Relaxed surfaces of VBi3 (Cmce)

Miller indices refer to the conventional cell with roughly a = 19.0 Å, b = 6.9 Å, c = 6.9 Å. A slab's termination, or an adsorbate's site, needn't be the most stable one. Unless it was free, the lattice is the bulk crystal's, which may come from another functional.

A (100) slab (48 Bi and 16 V atoms, net moment 4.4 μB), relaxed in r2SCAN+rVV10:
64
Lattice="6.8395 0 0 0 13.6384 0 0 0 29.7512" pbc="T T F"
Bi 1.831 1.58 7.161
Bi 5.251 1.817 7.161
Bi 1.6 4.99 7.161
Bi 5.019 5.227 7.161
Bi 1.831 8.399 7.161
Bi 5.251 8.636 7.161
Bi 1.6 11.809 7.161
Bi 5.019 12.046 7.161
V 3.425 3.403 8.92
V 0.005 6.813 8.92
V 3.425 10.222 8.92
V 0.005 13.632 8.92
Bi 2.346 1.069 10.319
Bi 5.766 2.328 10.319
Bi 1.084 4.478 10.319
Bi 4.504 5.738 10.319
Bi 2.346 7.888 10.319
Bi 5.766 9.147 10.319
Bi 1.084 11.298 10.319
Bi 4.504 12.557 10.319
V 3.425 3.403 11.67
V 0.005 6.813 11.67
V 3.425 10.222 11.67
V 0.005 13.632 11.67
Bi 4.509 1.163 13.31
Bi 1.09 2.234 13.31
Bi 5.761 4.573 13.31
Bi 2.341 5.643 13.31
Bi 4.509 7.983 13.31
Bi 1.09 9.053 13.31
Bi 5.761 11.392 13.31
Bi 2.341 12.462 13.31
Bi 1.09 1.164 16.394
Bi 4.509 2.233 16.394
Bi 2.341 4.573 16.394
Bi 5.761 5.643 16.394
Bi 1.09 7.983 16.394
Bi 4.509 9.052 16.394
Bi 2.341 11.393 16.394
Bi 5.761 12.462 16.394
V 0.005 3.403 18.034
V 3.425 6.813 18.034
V 0.005 10.222 18.034
V 3.425 13.632 18.034
Bi 5.766 1.069 19.385
Bi 2.347 2.328 19.385
Bi 4.504 4.478 19.385
Bi 1.084 5.738 19.385
Bi 5.766 7.888 19.385
Bi 2.347 9.147 19.385
Bi 4.504 11.298 19.385
Bi 1.084 12.557 19.385
V 0.005 3.403 20.784
V 3.425 6.813 20.784
V 0.005 10.222 20.784
V 3.425 13.632 20.784
Bi 5.248 1.583 22.542
Bi 1.828 1.814 22.542
Bi 5.022 4.992 22.542
Bi 1.603 5.224 22.542
Bi 5.248 8.402 22.542
Bi 1.828 8.633 22.542
Bi 5.022 11.812 22.542
Bi 1.603 12.043 22.542
